Relaxed point defects in C7Ta8Zr3 (P-3m1)

Each is one defect in a periodic cell, named by the atoms that it adds and removes. Nearby atoms may have rearranged, and its site needn't be the most stable one. Unless it was free, the lattice is the bulk crystal's, which may come from another functional.

Cu in place of one Zr atom (C49CuTa56Zr20), relaxed in PBEsol:
126
Lattice="-7.8925 -2.734 0 6.314 -5.4681 0 0 0 27.7494" pbc="T T T"
C -3.155 -5.467 0.007
C 0.002 -5.466 0.006
C 3.159 -5.467 0.007
C -4.732 -2.733 0.006
C -1.577 -2.733 0.008
C 1.58 -2.733 0.007
C 0.001 0 0.006
Ta 0.002 -7.29 1.225
Ta -4.734 -4.558 1.235
Ta -1.575 -4.556 1.232
Ta 1.583 -4.555 1.235
Ta 4.736 -4.554 1.235
Ta -3.156 -1.823 1.232
Ta 0.002 -1.82 1.232
Ta -1.567 -6.386 3.66
Ta 1.569 -6.383 3.66
Ta -6.31 -3.632 3.66
Ta -3.149 -3.65 3.655
Ta 0.004 -3.636 3.655
Ta 3.159 -3.644 3.658
Ta -1.584 -0.913 3.655
C -3.148 -5.473 4.811
C 3.151 -5.47 4.811
C 0.003 -5.439 4.77
C -4.71 -2.748 4.77
C -1.576 -2.733 4.81
C 1.582 -2.724 4.811
C -0.022 -0.012 4.77
Cu 0.002 -7.29 5.791
Zr -1.567 -4.588 6.256
Zr 1.561 -4.585 6.256
Zr 4.773 -4.558 6.256
Zr -4.749 -4.524 6.256
Zr -3.188 -1.814 6.256
Zr 0.025 -1.797 6.256
C -1.607 -6.358 7.735
C 1.613 -6.362 7.735
C -6.314 -3.681 7.735
C 0 -3.66 7.688
C -3.167 -3.634 7.688
C 3.159 -3.644 7.691
C -1.561 -0.904 7.688
Ta -1.541 -8.182 8.819
Ta 0.001 -5.507 8.819
Ta -4.767 -2.712 8.819
Ta -1.576 -2.733 8.843
Ta -3.169 -5.452 8.852
Ta 3.179 -5.463 8.852
Ta 1.574 -2.752 8.852
Ta 0.002 -7.29 11.287
Ta -4.736 -4.555 11.276
Ta -1.576 -4.554 11.272
Ta 1.581 -4.558 11.276
Ta 4.739 -4.554 11.276
Ta -3.154 -1.823 11.272
Ta 0 -1.822 11.272
C -1.577 -6.378 12.43
C 1.581 -6.378 12.43
C -6.312 -3.645 12.43
C -3.154 -3.645 12.43
C 0.002 -3.643 12.43
C 3.159 -3.644 12.428
C -1.578 -0.911 12.43
Zr -3.156 -5.465 13.876
Zr 0.002 -5.466 13.879
Zr 3.161 -5.467 13.876
Zr -7.892 -2.733 13.879
Zr -4.732 -2.734 13.879
Zr -1.577 -2.733 13.872
Zr 1.58 -2.735 13.876
C 0.002 -7.29 15.323
C -4.734 -4.555 15.323
C -1.577 -4.555 15.323
C 1.58 -4.556 15.323
C 4.738 -4.556 15.323
C -3.155 -1.822 15.323
C 0.002 -1.822 15.323
Ta -1.577 -6.378 16.48
Ta 1.581 -6.378 16.48
Ta -6.312 -3.644 16.48
Ta -3.155 -3.644 16.479
Ta 0.001 -3.644 16.479
Ta 3.159 -3.644 16.479
Ta -1.576 -0.911 16.479
Ta -3.155 -5.467 18.908
Ta 0.002 -5.467 18.907
Ta 3.159 -5.467 18.908
Ta -7.89 -2.733 18.907
Ta -4.734 -2.733 18.907
Ta -1.577 -2.733 18.908
Ta 1.58 -2.733 18.908
C 0.002 -7.29 20.063
C -4.734 -4.556 20.063
C -1.576 -4.556 20.063
C 1.581 -4.556 20.063
C 4.737 -4.555 20.063
C -3.155 -1.822 20.063
C 0.002 -1.822 20.063
Zr -1.576 -6.378 21.508
Zr 1.58 -6.378 21.508
Zr -6.312 -3.644 21.508
Zr -3.155 -3.644 21.508
Zr 0.002 -3.645 21.508
Zr 3.159 -3.644 21.507
Zr -1.576 -0.91 21.508
C -3.155 -5.467 22.956
C 0.002 -5.467 22.956
C 3.159 -5.467 22.956
C -7.891 -2.733 22.956
C -4.734 -2.733 22.956
C -1.577 -2.733 22.956
C 1.58 -2.733 22.956
Ta 0.002 -7.29 24.109
Ta -4.734 -4.556 24.109
Ta -1.577 -4.556 24.109
Ta 1.581 -4.556 24.109
Ta 4.737 -4.555 24.109
Ta -3.155 -1.822 24.109
Ta 0.002 -1.822 24.109
Ta -1.578 -6.379 26.528
Ta 1.58 -6.377 26.528
Ta -6.311 -3.645 26.528
Ta -3.152 -3.647 26.532
Ta 0.003 -3.641 26.532
Ta 3.159 -3.644 26.536
Ta -1.58 -0.911 26.532

Cu in place of one Ta atom (C49CuTa55Zr21), relaxed in PBEsol:
126
Lattice="-7.8925 -2.734 0 6.314 -5.4681 0 0 0 27.7494" pbc="T T T"
C -3.149 -5.476 0.015
C 3.146 -5.471 0.015
C -1.579 -2.734 0.007
C 1.581 -2.723 0.015
Ta -1.548 -4.577 1.221
Ta 1.549 -4.57 1.211
Ta 4.761 -4.575 1.211
Ta -4.732 -4.525 1.211
Ta -3.19 -1.839 1.221
Ta 0.002 -1.786 1.221
Cu 0 -7.291 1.28
Ta -1.575 -6.388 3.641
Ta 1.569 -6.379 3.641
Ta -6.309 -3.638 3.641
Ta -3.155 -3.639 3.635
Ta -0.007 -3.647 3.635
Ta 3.157 -3.645 3.633
Ta -1.574 -0.916 3.635
C -3.152 -5.478 4.776
C -0.002 -5.459 4.787
C 3.146 -5.468 4.776
C -4.727 -2.737 4.787
C -1.579 -2.734 4.791
C 1.584 -2.725 4.776
C -0.007 -0.006 4.787
Zr 0 -7.291 6.246
Zr -4.734 -4.556 6.233
Zr -1.577 -4.558 6.233
Zr 1.577 -4.556 6.233
Zr 4.736 -4.558 6.233
Zr -3.159 -1.823 6.233
Zr 0 -1.82 6.233
C -1.578 -6.381 7.681
C 1.577 -6.379 7.681
C -6.313 -3.645 7.681
C -3.155 -3.645 7.684
C -0.001 -3.644 7.684
C 3.157 -3.645 7.681
C -1.579 -0.913 7.684
Ta -3.158 -5.468 8.835
Ta -0.001 -5.467 8.84
Ta 3.158 -5.467 8.835
Ta -4.734 -2.734 8.84
Ta -1.579 -2.734 8.833
Ta 1.579 -2.736 8.835
Ta -0.001 -0.001 8.84
Ta 0 -7.291 11.27
Ta -4.736 -4.557 11.27
Ta -1.578 -4.557 11.271
Ta 1.578 -4.557 11.27
Ta 4.736 -4.557 11.27
Ta -3.157 -1.823 11.271
Ta -0.001 -1.822 11.271
C -1.578 -6.379 12.426
C 1.579 -6.38 12.426
C -6.314 -3.645 12.426
C -3.157 -3.646 12.426
C 0 -3.645 12.426
C 3.157 -3.645 12.426
C -1.579 -0.911 12.426
Zr -3.157 -5.468 13.873
Zr 0 -5.468 13.873
Zr 3.157 -5.468 13.873
Zr -4.736 -2.734 13.873
Zr -1.579 -2.734 13.874
Zr 1.578 -2.734 13.873
Zr 0 0 13.873
C 0 -7.291 15.321
C -4.735 -4.557 15.321
C -1.578 -4.557 15.321
C 1.579 -4.557 15.321
C 4.735 -4.557 15.321
C -3.157 -1.823 15.321
C 0 -1.822 15.321
Ta -1.578 -6.38 16.478
Ta 1.578 -6.38 16.478
Ta -6.314 -3.645 16.478
Ta -3.157 -3.645 16.477
Ta 0 -3.645 16.477
Ta 3.157 -3.645 16.477
Ta -1.578 -0.911 16.477
Ta -3.157 -5.469 18.908
Ta -0.001 -5.468 18.908
Ta 3.157 -5.468 18.908
Ta -4.735 -2.734 18.908
Ta -1.579 -2.734 18.909
Ta 1.579 -2.734 18.908
Ta 0 -0.001 18.908
C 0 -7.291 20.064
C -4.736 -4.557 20.066
C -1.579 -4.557 20.065
C 1.579 -4.557 20.066
C 4.735 -4.557 20.066
C -3.157 -1.823 20.065
C 0 -1.823 20.065
Zr -1.579 -6.378 21.508
Zr 1.58 -6.379 21.508
Zr -6.315 -3.647 21.508
Zr -3.156 -3.647 21.513
Zr 0 -3.644 21.513
Zr 3.157 -3.645 21.516
Zr -1.58 -0.912 21.513
C -1.578 -8.201 22.961
C -3.158 -5.467 22.959
C 0.001 -5.469 22.961
C 3.159 -5.468 22.959
C -4.737 -2.734 22.961
C -1.579 -2.734 22.961
C 1.578 -2.736 22.959
Ta 0 -7.291 24.11
Ta -4.737 -4.555 24.118
Ta -1.579 -4.559 24.117
Ta 1.577 -4.559 24.118
Ta 4.738 -4.556 24.118
Ta -3.159 -1.821 24.117
Ta 0.002 -1.822 24.117
Ta -3.125 -3.684 26.503
Ta 0.018 -3.599 26.503
Ta 3.157 -3.645 26.541
Ta -1.628 -0.919 26.503
Ta -1.54 -6.405 26.57
Ta 1.537 -6.4 26.57
Ta -6.311 -3.599 26.57
C 0.005 -5.42 27.741
C -4.696 -2.762 27.741
C -0.044 -0.02 27.741

Cu in place of one C atom (C48CuTa56Zr21), relaxed in PBEsol:
126
Lattice="-7.8925 -2.734 0 6.314 -5.4681 0 0 0 27.7494" pbc="T T T"
Ta 0.002 -7.29 1.205
Ta -4.736 -4.555 1.2
Ta -1.576 -4.555 1.205
Ta 1.582 -4.554 1.2
Ta 4.737 -4.556 1.205
Ta -3.155 -1.822 1.201
Ta 0.002 -1.824 1.2
Ta -1.577 -6.378 3.629
Ta 1.585 -6.373 3.611
Ta -6.312 -3.653 3.618
Ta -3.161 -3.643 3.611
Ta 0.009 -3.64 3.618
Ta 3.152 -3.64 3.618
Ta -1.574 -0.916 3.611
C -3.159 -5.468 4.779
C 0.004 -5.463 4.779
C 3.155 -5.468 4.777
C -7.888 -2.736 4.779
C -4.731 -2.736 4.777
C -1.575 -2.729 4.777
C 1.58 -2.733 4.776
Zr 0.064 -7.325 6.16
Zr -4.727 -4.565 6.24
Zr 1.569 -4.556 6.24
Zr 4.676 -4.592 6.16
Zr -1.577 -4.484 6.16
Zr -3.155 -1.822 6.236
Zr 0.007 -1.811 6.24
C 1.604 -6.362 7.695
C -6.318 -3.646 7.694
C -3.181 -3.632 7.695
C 0.007 -3.649 7.694
C 3.16 -3.638 7.694
C -1.574 -0.939 7.695
Cu -1.576 -6.378 7.803
Ta 3.215 -5.453 8.835
Ta -1.593 -2.788 8.835
Ta -4.773 -2.691 8.835
Ta 1.58 -2.733 8.854
Ta -3.331 -5.36 8.966
Ta 0.183 -5.369 8.966
Ta -0.003 -0.205 8.966
Ta -0.001 -7.29 11.305
Ta -1.574 -4.558 11.305
Ta 4.738 -4.553 11.306
Ta -4.753 -4.543 11.301
Ta 1.601 -4.545 11.301
Ta -3.155 -1.822 11.276
Ta 0.001 -1.845 11.301
C 1.586 -6.381 12.449
C -3.156 -3.639 12.449
C -1.581 -0.914 12.449
C -1.577 -6.378 12.453
C 0.005 -3.65 12.465
C -6.318 -3.644 12.465
C 3.163 -3.639 12.465
Zr -3.154 -5.464 13.896
Zr 0.005 -5.469 13.896
Zr 3.161 -5.469 13.895
Zr -4.733 -2.73 13.895
Zr -1.579 -2.734 13.895
Zr 1.581 -2.733 13.904
Zr -0.001 0 13.896
C 0.002 -7.291 15.336
C -4.734 -4.554 15.336
C -1.575 -4.555 15.336
C 1.582 -4.556 15.336
C 4.736 -4.555 15.336
C -3.155 -1.822 15.332
C 0.001 -1.823 15.336
Ta -1.577 -6.378 16.492
Ta 1.58 -6.378 16.491
Ta -6.313 -3.643 16.491
Ta -3.155 -3.644 16.491
Ta 0.001 -3.645 16.491
Ta 3.16 -3.645 16.491
Ta -1.577 -0.91 16.491
Ta -1.577 -8.2 18.908
Ta -3.154 -5.467 18.908
Ta 0.002 -5.468 18.908
Ta 3.159 -5.467 18.908
Ta -4.734 -2.733 18.908
Ta -1.577 -2.733 18.908
Ta 1.58 -2.733 18.908
C 0.002 -7.29 20.062
C -4.733 -4.556 20.061
C -1.576 -4.556 20.062
C 1.58 -4.556 20.061
C 4.737 -4.555 20.062
C -3.155 -1.822 20.061
C 0.002 -1.822 20.061
Zr -1.577 -6.378 21.502
Zr 1.581 -6.379 21.501
Zr -6.312 -3.644 21.502
Zr -3.155 -3.644 21.501
Zr 0.002 -3.644 21.502
Zr 3.159 -3.645 21.502
Zr -1.577 -0.91 21.501
C -3.155 -5.467 22.945
C 0.002 -5.467 22.945
C 3.159 -5.467 22.945
C -7.89 -2.733 22.945
C -4.734 -2.733 22.945
C -1.576 -2.733 22.945
C 1.58 -2.733 22.945
Ta 0.002 -7.29 24.095
Ta -4.733 -4.556 24.095
Ta -1.576 -4.556 24.095
Ta 1.58 -4.556 24.095
Ta 4.738 -4.555 24.095
Ta -3.155 -1.822 24.095
Ta 0.002 -1.821 24.095
Ta -1.576 -6.378 26.51
Ta 1.58 -6.377 26.508
Ta -6.312 -3.644 26.507
Ta -3.156 -3.645 26.508
Ta 0.002 -3.644 26.507
Ta 3.159 -3.645 26.507
Ta -1.576 -0.91 26.508
C -1.577 -8.201 27.73
C -3.155 -5.467 27.73
C 0.002 -5.467 27.73
C 3.16 -5.467 27.73
C -4.734 -2.732 27.73
C -1.577 -2.734 27.73
C 1.581 -2.733 27.729
